Relaxed structures: P63/mmc C(0001) on Fm-3m LaH2(111)

19 cells of C(0001) on 7 of LaH2(111), with [7-810] along [2-31]; the film is strained by −1.2% and −1.2% in the plane and +0.2% along its normal. The learned potential PET-MAD placed the film on the substrate, for up to three pairs of terminations. DFT then relaxed up to 6 Å on each side of the interface, with the rest of the substrate held and the rest of the film rigid, and the same atoms of each slab alone.

The interface (C152H56La28), relaxed in r2SCAN+rVV10:
236
Lattice="-1.9978 10.3811 0 -7.9914 -6.9207 0 0 0 38.4" pbc="T T F"
H -7.995 -4.614 7.411
H -5.997 -1.154 7.411
H -2.001 -1.154 7.411
H -7.995 2.306 7.411
H -3.999 2.307 7.411
H -5.997 5.767 7.411
H -2.001 5.767 7.411
La -5.995 -3.463 8.304
La -7.993 -0.002 8.304
La -3.997 -0.002 8.304
La -5.995 3.458 8.304
La -1.999 3.458 8.304
La -3.997 6.918 8.304
La -1.999 10.379 8.304
H -8.001 -2.311 9.023
H -4.005 -2.311 9.023
H -6.003 1.149 9.023
H -2.007 1.149 9.023
H -8.001 4.609 9.023
H -4.005 4.609 9.023
H -2.007 8.07 9.023
H -5.994 -3.458 10.645
H -7.992 0.002 10.645
H -3.996 0.002 10.645
H -0.001 0.002 10.645
H -5.994 3.462 10.645
H -1.998 3.462 10.645
H -3.996 6.923 10.645
La -7.989 -2.307 11.494
La -3.994 -2.308 11.494
La -5.991 1.153 11.494
La -1.996 1.153 11.494
La -7.989 4.613 11.494
La -3.994 4.613 11.494
La -1.996 8.074 11.494
H -7.991 -4.614 12.312
H -5.994 -1.153 12.312
H -1.998 -1.153 12.312
H -7.991 2.307 12.312
H -3.996 2.307 12.312
H -5.994 5.767 12.312
H -1.998 5.767 12.312
H -7.991 -2.307 13.944
H -3.996 -2.307 13.944
H -5.994 1.153 13.944
H -1.998 1.154 13.944
H -7.991 4.614 13.944
H -3.996 4.614 13.944
H -1.998 8.074 13.944
La -7.988 -4.608 14.7
La -5.987 -1.158 14.694
La -1.998 -1.165 14.715
La -7.987 2.304 14.685
La -3.998 2.301 14.697
La -5.992 5.767 14.713
La -2.001 5.755 14.71
H -7.987 0.004 15.537
H -9.984 3.456 15.534
H -2.021 3.453 15.548
H -5.974 -3.453 15.579
H -3.995 -0.016 15.589
H -5.995 3.465 15.588
H -4.01 6.91 15.619
H -7.983 -4.643 17.193
H -2.007 -1.185 17.244
H -5.949 -1.148 17.224
H -8.008 2.267 17.201
H -4.014 2.352 17.225
H -2.018 5.704 17.226
H -7.998 -2.32 17.256
H -5.995 5.786 17.253
H -2.002 1.125 17.358
H -2.011 8.021 17.391
H -5.994 1.149 17.488
H -7.995 4.611 17.453
H -4.024 4.593 17.813
H -3.968 -2.292 17.871
La -8.005 -0.029 17.992
La -9.975 3.431 17.995
La -1.99 3.416 18.017
La -6.009 -3.414 18.07
La -3.964 0.025 18.07
La -6.052 3.458 18.07
La -3.988 6.874 18.149
C -7.958 -4.874 20.476
C -7.426 -2.508 20.531
C -8.801 -2.2 20.522
C -6.486 -1.479 20.544
C -1.86 -0.016 20.525
C -2.287 1.329 20.526
C -8.698 1.502 20.521
C -1.331 2.358 20.539
C -7.739 2.536 20.523
C -8.168 3.866 20.524
C -7.534 -6.21 20.564
C -7.005 -3.844 20.581
C -5.12 -1.779 20.606
C -2.81 -1.045 20.61
C -0.496 -0.314 20.603
C -6.906 -0.134 20.576
C -8.27 0.171 20.615
C -4.597 0.594 20.648
C -5.954 0.893 20.568
C -3.643 1.624 20.582
C -6.379 2.235 20.6
C -4.066 2.969 20.608
C -1.754 3.691 20.644
C -3.117 3.997 20.648
C -7.212 4.904 20.575
C -1.23 6.059 20.562
C -2.591 6.367 20.631
C -3.021 7.703 20.648
C -2.07 8.731 20.558
C -5.646 -4.148 20.663
C -4.695 -3.116 20.665
C -4.174 -0.748 20.668
C -5.426 3.263 20.68
C -5.85 4.601 20.665
C -3.538 5.337 20.673
C -4.902 5.631 20.688
C -5.334 6.968 20.697
C -4.384 8.001 20.682
C -7.58 -6.052 23.906
C -6.633 -5.024 23.912
C -7.052 -3.686 23.914
C -8.418 -3.38 23.907
C -4.737 -2.956 23.936
C -6.105 -2.658 23.921
C -8.837 -2.041 23.914
C -3.792 -1.925 23.936
C -6.521 -1.319 23.917
C -1.483 -1.198 23.919
C -7.888 -1.014 23.911
C -4.214 -0.588 23.929
C -5.581 -0.284 23.92
C -1.899 0.141 23.914
C -8.315 0.322 23.914
C -3.267 0.441 23.922
C -5.998 1.054 23.917
C -0.956 1.173 23.903
C -7.367 1.351 23.912
C -3.686 1.779 23.922
C -5.053 2.084 23.924
C -1.373 2.511 23.908
C -7.79 2.688 23.912
C -2.741 2.81 23.918
C -9.156 2.992 23.905
C -5.477 3.421 23.934
C -6.845 3.719 23.924
C -3.16 4.148 23.93
C -4.528 4.448 23.939
C -7.263 5.056 23.926
C -2.214 5.178 23.923
C -4.95 5.785 23.946
C -6.318 6.087 23.937
C -2.634 6.515 23.931
C -4.002 6.813 23.942
C -1.69 7.548 23.916
C -4.423 8.15 23.937
C -2.113 8.885 23.915
C -7.532 -6.071 27.26
C -7.953 -4.735 27.26
C -5.639 -4.007 27.26
C -7.006 -3.703 27.26
C -4.693 -2.975 27.26
C -7.427 -2.368 27.26
C -8.794 -2.064 27.26
C -5.114 -1.639 27.26
C -6.48 -1.336 27.26
C -2.8 -0.911 27.26
C -4.167 -0.607 27.26
C -0.487 -0.182 27.26
C -6.901 0 27.26
C -1.854 0.121 27.26
C -8.268 0.303 27.26
C -4.588 0.728 27.26
C -5.955 1.032 27.26
C -2.275 1.457 27.26
C -8.689 1.639 27.26
C -3.641 1.76 27.26
C -6.375 2.367 27.26
C -1.328 2.489 27.26
C -7.742 2.671 27.26
C -4.062 3.096 27.26
C -5.429 3.399 27.26
C -1.749 3.824 27.26
C -8.163 4.006 27.26
C -3.116 4.128 27.26
C -5.85 4.735 27.26
C -7.216 5.039 27.26
C -3.536 5.463 27.26
C -4.903 5.767 27.26
C -1.223 6.192 27.26
C -2.59 6.496 27.26
C -5.324 7.103 27.26
C -3.011 7.831 27.26
C -4.377 8.135 27.26
C -2.064 8.863 27.26
C -7.543 -6.092 30.78
C -6.597 -5.06 30.78
C -7.017 -3.724 30.78
C -8.384 -3.421 30.78
C -4.704 -2.996 30.78
C -6.071 -2.692 30.78
C -8.805 -2.085 30.78
C -3.757 -1.964 30.78
C -6.491 -1.357 30.78
C -1.444 -1.235 30.78
C -7.858 -1.053 30.78
C -4.178 -0.628 30.78
C -5.545 -0.324 30.78
C -1.865 0.1 30.78
C -8.279 0.283 30.78
C -3.232 0.404 30.78
C -5.966 1.011 30.78
C -0.918 1.133 30.78
C -7.333 1.315 30.78
C -3.652 1.74 30.78
C -5.019 2.043 30.78
C -1.339 2.468 30.78
C -7.753 2.65 30.78
C -2.706 2.772 30.78
C -9.12 2.954 30.78
C -5.44 3.379 30.78
C -6.807 3.682 30.78
C -3.127 4.107 30.78
C -4.494 4.411 30.78
C -7.227 5.018 30.78
C -2.18 5.139 30.78
C -4.914 5.746 30.78
C -6.281 6.05 30.78
C -2.601 6.475 30.78
C -3.968 6.778 30.78
C -1.655 7.507 30.78
C -4.388 8.114 30.78
C -2.075 8.842 30.78
